Relaxed structures from a DFT study of the reaction Cl* + H* → HCl(g) (recombinative desorption) at neighbouring atoms of two dimers in one row (Si-Cl and Si-H) on otherwise clean Ge(001)-2×1, with its top layer of Si

They can include metastable forms and reference structures, such as a clean host or a free molecule. Learned potentials proposed many of the starting structures, and made any amorphous part.

A slab (ClGe96H33Si16), relaxed in r2SCAN+rVV10 with the first 64 atoms held:
146
Lattice="16.001 0 0 0 16.001 0 0 0 25" pbc="T T F"
H 2 0.829 6
H 6 0.829 6
H 10.001 0.829 6
H 14.001 0.829 6
H 2 3.171 6
H 6 3.171 6
H 10.001 3.171 6
H 14.001 3.171 6
H 2 4.829 6
H 6 4.829 6
H 10.001 4.829 6
H 14.001 4.829 6
H 2 7.171 6
H 6 7.171 6
H 10.001 7.171 6
H 14.001 7.171 6
H 2 8.83 6
H 6 8.83 6
H 10.001 8.83 6
H 14.001 8.83 6
H 2 11.172 6
H 6 11.172 6
H 10.001 11.172 6
H 14.001 11.172 6
H 2 12.83 6
H 6 12.83 6
H 10.001 12.83 6
H 14.001 12.83 6
H 2 15.172 6
H 6 15.172 6
H 10.001 15.172 6
H 14.001 15.172 6
Ge 2 2 7
Ge 6 2 7
Ge 10.001 2 7
Ge 14.001 2 7
Ge 2 6 7
Ge 6 6 7
Ge 10.001 6 7
Ge 14.001 6 7
Ge 2 10.001 7
Ge 6 10.001 7
Ge 10.001 10.001 7
Ge 14.001 10.001 7
Ge 2 14.001 7
Ge 6 14.001 7
Ge 10.001 14.001 7
Ge 14.001 14.001 7
Ge 0 2 8.414
Ge 4 2 8.414
Ge 8.001 2 8.414
Ge 12.001 2 8.414
Ge 0 6 8.414
Ge 4 6 8.414
Ge 8.001 6 8.414
Ge 12.001 6 8.414
Ge 0 10.001 8.414
Ge 4 10.001 8.414
Ge 8.001 10.001 8.414
Ge 12.001 10.001 8.414
Ge 0 14.001 8.414
Ge 4 14.001 8.414
Ge 8.001 14.001 8.414
Ge 12.001 14.001 8.414
Ge 4.067 0.002 9.814
Ge 15.986 0.002 9.822
Ge 4.017 4.001 9.829
Ge 7.93 4.002 9.828
Ge 12.012 3.999 9.83
Ge 15.924 4 9.821
Ge 4.075 7.998 9.816
Ge 7.992 8.008 9.839
Ge 12.072 8.005 9.828
Ge 15.99 7.999 9.825
Ge 4.013 12 9.823
Ge 7.924 11.998 9.818
Ge 12.025 11.999 9.82
Ge 15.93 12 9.816
Ge 7.98 15.998 9.826
Ge 12.068 15.997 9.824
Ge 2.038 0.003 11.119
Ge 10.031 0.004 11.131
Ge 1.957 4.002 11.119
Ge 9.963 4.014 11.135
Ge 2.045 7.997 11.12
Ge 1.959 11.998 11.12
Ge 9.969 11.981 11.105
Ge 10.051 7.998 11.153
Ge 6.021 0.013 11.341
Ge 14.035 0.008 11.346
Ge 6.025 7.988 11.349
Ge 14.039 7.988 11.349
Ge 5.964 11.991 11.347
Ge 13.975 11.993 11.346
Ge 5.969 4.012 11.36
Ge 13.965 4.005 11.353
Ge 1.997 2.001 12.493
Ge 10 2.001 12.507
Ge 1.999 5.999 12.498
Ge 9.979 6 12.524
Ge 2.001 9.998 12.494
Ge 9.973 10.025 12.521
Ge 1.997 14.001 12.486
Ge 9.992 13.975 12.471
Ge 5.994 2.005 12.829
Ge 13.998 2.003 12.829
Ge 13.981 5.997 12.84
Ge 5.984 9.986 12.817
Ge 14.01 9.991 12.816
Ge 5.964 14.008 12.796
Ge 14.02 14.003 12.806
Ge 6.019 6.005 12.853
Ge 3.868 1.9 14.136
Ge 11.872 1.912 14.138
Ge 0.123 2.107 14.137
Ge 8.115 2.128 14.145
Ge 0.117 5.895 14.133
Ge 8.152 5.972 14.147
Ge 3.877 6.105 14.138
Ge 11.903 9.837 14.141
Ge 3.87 9.889 14.139
Ge 8.103 9.948 14.105
Ge 0.127 10.098 14.13
Ge 0.131 13.899 14.13
Ge 8.086 13.971 14.08
Ge 3.861 14.107 14.135
Ge 11.889 14.092 14.09
Ge 11.86 6.123 14.156
Si 1.038 0.005 14.848
Si 9.047 0.031 14.837
Si 10.951 4.021 14.839
Si 1.036 7.994 14.849
Si 2.959 11.995 14.845
Si 2.958 4.006 14.853
Si 11.148 11.959 14.855
Si 8.789 11.969 15.235
Si 8.869 7.986 15.309
Si 8.735 4.036 15.536
Si 11.269 15.984 15.527
Si 3.262 0.004 15.571
Si 0.732 4.003 15.569
Si 3.258 7.996 15.573
Si 11.299 7.993 15.649
Si 0.734 11.998 15.559
H 8.466 12.016 16.69
Cl 7.99 8.033 17.202

A slab (ClGe96H35Si16), relaxed in r2SCAN+rVV10 with the first 64 atoms held:
148
Lattice="16.001 0 0 0 16.001 0 0 0 25" pbc="T T F"
H 2 0.829 6
H 6 0.829 6
H 10.001 0.829 6
H 14.001 0.829 6
H 2 3.171 6
H 6 3.171 6
H 10.001 3.171 6
H 14.001 3.171 6
H 2 4.829 6
H 6 4.829 6
H 10.001 4.829 6
H 14.001 4.829 6
H 2 7.171 6
H 6 7.171 6
H 10.001 7.171 6
H 14.001 7.171 6
H 2 8.83 6
H 6 8.83 6
H 10.001 8.83 6
H 14.001 8.83 6
H 2 11.172 6
H 6 11.172 6
H 10.001 11.172 6
H 14.001 11.172 6
H 2 12.83 6
H 6 12.83 6
H 10.001 12.83 6
H 14.001 12.83 6
H 2 15.172 6
H 6 15.172 6
H 10.001 15.172 6
H 14.001 15.172 6
Ge 2 2 7
Ge 6 2 7
Ge 10.001 2 7
Ge 14.001 2 7
Ge 2 6 7
Ge 6 6 7
Ge 10.001 6 7
Ge 14.001 6 7
Ge 2 10.001 7
Ge 6 10.001 7
Ge 10.001 10.001 7
Ge 14.001 10.001 7
Ge 2 14.001 7
Ge 6 14.001 7
Ge 10.001 14.001 7
Ge 14.001 14.001 7
Ge 0 2 8.414
Ge 4 2 8.414
Ge 8.001 2 8.414
Ge 12.001 2 8.414
Ge 0 6 8.414
Ge 4 6 8.414
Ge 8.001 6 8.414
Ge 12.001 6 8.414
Ge 0 10.001 8.414
Ge 4 10.001 8.414
Ge 8.001 10.001 8.414
Ge 12.001 10.001 8.414
Ge 0 14.001 8.414
Ge 4 14.001 8.414
Ge 8.001 14.001 8.414
Ge 12.001 14.001 8.414
Ge 4.071 0.002 9.818
Ge 7.987 0 9.828
Ge 15.982 0 9.829
Ge 4.019 4 9.827
Ge 7.936 4.003 9.828
Ge 12.014 4 9.828
Ge 15.93 3.998 9.817
Ge 4.069 7.999 9.817
Ge 7.976 8.001 9.821
Ge 12.063 8.003 9.822
Ge 15.985 8.001 9.826
Ge 4.014 12.001 9.824
Ge 7.94 11.998 9.822
Ge 12.024 12 9.821
Ge 15.932 12.002 9.817
Ge 12.065 15.999 9.828
Ge 2.04 0.001 11.12
Ge 1.961 4 11.119
Ge 9.969 4.01 11.142
Ge 2.039 8 11.122
Ge 10.024 8.009 11.119
Ge 1.96 11.999 11.122
Ge 9.979 11.991 11.122
Ge 10.032 15.994 11.143
Ge 6.03 0.007 11.346
Ge 13.972 3.993 11.345
Ge 6.023 7.994 11.345
Ge 14.028 8.005 11.346
Ge 5.972 11.998 11.342
Ge 13.978 12.007 11.345
Ge 5.972 4.005 11.357
Ge 14.028 15.995 11.36
Ge 2 2.001 12.494
Ge 10.001 2.003 12.514
Ge 2.001 5.999 12.494
Ge 9.972 6.021 12.493
Ge 2.002 9.999 12.498
Ge 10.005 9.997 12.485
Ge 2.003 14.001 12.493
Ge 10.032 13.985 12.493
Ge 5.999 2.002 12.833
Ge 14.004 2 12.833
Ge 6.004 6.002 12.837
Ge 14.016 5.995 12.811
Ge 5.992 9.997 12.811
Ge 14.007 10.007 12.816
Ge 5.99 14.003 12.809
Ge 13.992 13.997 12.84
Ge 3.872 1.897 14.139
Ge 0.13 2.106 14.141
Ge 0.13 5.892 14.139
Ge 8.142 5.95 14.123
Ge 11.882 6.038 14.09
Ge 3.873 6.107 14.138
Ge 3.877 9.891 14.139
Ge 8.135 10.005 14.067
Ge 11.865 10.007 14.078
Ge 0.125 10.106 14.135
Ge 0.127 13.899 14.133
Ge 8.124 13.957 14.089
Ge 11.852 14.04 14.128
Ge 3.874 14.107 14.136
Ge 11.881 1.891 14.153
Ge 8.12 2.114 14.153
Si 1.044 0 14.848
Si 9.071 0.023 14.848
Si 2.957 4.003 14.849
Si 1.042 8.001 14.846
Si 10.927 3.978 14.856
Si 2.97 11.999 14.852
Si 8.774 7.998 15.256
Si 11.186 8.02 15.284
Si 8.822 11.977 15.291
Si 11.227 12.003 15.286
Si 8.715 4.034 15.539
Si 11.281 15.968 15.53
Si 3.268 0.001 15.575
Si 0.735 3.999 15.584
Si 3.263 7.998 15.579
Si 0.745 12.004 15.559
H 11.673 8.006 16.693
H 8.291 11.988 16.684
H 11.712 11.976 16.697
Cl 8.085 8.049 17.216

A slab (ClGe96H33Si16), relaxed in r2SCAN+rVV10 with the first 64 atoms held:
146
Lattice="16.001 0 0 0 16.001 0 0 0 25" pbc="T T F"
H 2 0.829 6
H 6 0.829 6
H 10.001 0.829 6
H 14.001 0.829 6
H 2 3.171 6
H 6 3.171 6
H 10.001 3.171 6
H 14.001 3.171 6
H 2 4.829 6
H 6 4.829 6
H 10.001 4.829 6
H 14.001 4.829 6
H 2 7.171 6
H 6 7.171 6
H 10.001 7.171 6
H 14.001 7.171 6
H 2 8.83 6
H 6 8.83 6
H 10.001 8.83 6
H 14.001 8.83 6
H 2 11.172 6
H 6 11.172 6
H 10.001 11.172 6
H 14.001 11.172 6
H 2 12.83 6
H 6 12.83 6
H 10.001 12.83 6
H 14.001 12.83 6
H 2 15.172 6
H 6 15.172 6
H 10.001 15.172 6
H 14.001 15.172 6
Ge 2 2 7
Ge 6 2 7
Ge 10.001 2 7
Ge 14.001 2 7
Ge 2 6 7
Ge 6 6 7
Ge 10.001 6 7
Ge 14.001 6 7
Ge 2 10.001 7
Ge 6 10.001 7
Ge 10.001 10.001 7
Ge 14.001 10.001 7
Ge 2 14.001 7
Ge 6 14.001 7
Ge 10.001 14.001 7
Ge 14.001 14.001 7
Ge 0 2 8.414
Ge 4 2 8.414
Ge 8.001 2 8.414
Ge 12.001 2 8.414
Ge 0 6 8.414
Ge 4 6 8.414
Ge 8.001 6 8.414
Ge 12.001 6 8.414
Ge 0 10.001 8.414
Ge 4 10.001 8.414
Ge 8.001 10.001 8.414
Ge 12.001 10.001 8.414
Ge 0 14.001 8.414
Ge 4 14.001 8.414
Ge 8.001 14.001 8.414
Ge 12.001 14.001 8.414
Ge 4.069 0.002 9.817
Ge 7.983 0 9.827
Ge 15.982 0 9.828
Ge 4.017 4 9.827
Ge 7.932 4.004 9.826
Ge 12.014 4.001 9.827
Ge 15.932 3.999 9.816
Ge 4.069 7.999 9.816
Ge 7.976 8.001 9.824
Ge 12.063 8.003 9.824
Ge 15.987 8.001 9.825
Ge 4.015 12.001 9.824
Ge 7.941 11.997 9.826
Ge 12.024 11.999 9.823
Ge 15.934 12.002 9.816
Ge 12.063 15.998 9.829
Ge 2.039 0.001 11.121
Ge 1.961 3.999 11.12
Ge 9.967 4.003 11.135
Ge 2.04 8 11.123
Ge 10.026 8.002 11.125
Ge 1.962 12 11.121
Ge 9.983 11.989 11.131
Ge 10.028 15.993 11.141
Ge 6.026 0.009 11.344
Ge 13.973 3.992 11.342
Ge 6.02 7.994 11.346
Ge 14.03 8.004 11.344
Ge 5.971 11.999 11.344
Ge 13.979 12.01 11.344
Ge 5.968 4.005 11.356
Ge 14.028 15.998 11.357
Ge 1.999 2 12.496
Ge 9.995 1.999 12.508
Ge 2.001 5.998 12.494
Ge 9.96 6.012 12.496
Ge 2.002 10.001 12.496
Ge 9.986 9.99 12.501
Ge 2 14.001 12.493
Ge 10.022 13.982 12.499
Ge 5.997 2.003 12.833
Ge 14.003 2.001 12.831
Ge 6.001 6.001 12.837
Ge 14.022 5.995 12.807
Ge 5.986 9.997 12.812
Ge 14.02 10.007 12.811
Ge 5.985 14.008 12.809
Ge 13.999 14 12.837
Ge 3.87 1.898 14.14
Ge 11.877 1.902 14.14
Ge 0.128 2.105 14.141
Ge 0.131 5.893 14.138
Ge 8.133 5.945 14.128
Ge 11.891 6.036 14.088
Ge 3.872 6.104 14.137
Ge 3.873 9.894 14.138
Ge 8.116 10.003 14.085
Ge 11.887 10.011 14.083
Ge 0.13 10.11 14.137
Ge 0.129 13.898 14.135
Ge 8.114 13.964 14.093
Ge 3.871 14.11 14.137
Ge 11.864 14.057 14.126
Ge 8.118 2.12 14.15
Si 9.063 0.029 14.844
Si 10.923 3.985 14.848
Si 1.037 8.002 14.848
Si 2.964 12.002 14.849
Si 1.04 0.001 14.854
Si 2.958 4.002 14.857
Si 11.178 8.019 15.244
Si 11.216 12.013 15.235
Si 8.77 7.992 15.252
Si 8.821 11.982 15.287
Si 8.711 4.033 15.549
Si 11.276 15.984 15.517
Si 3.264 0.003 15.575
Si 0.733 3.999 15.578
Si 3.258 7.999 15.569
Si 0.741 12.005 15.571
H 8.298 11.999 16.681
Cl 8.081 8.029 17.213
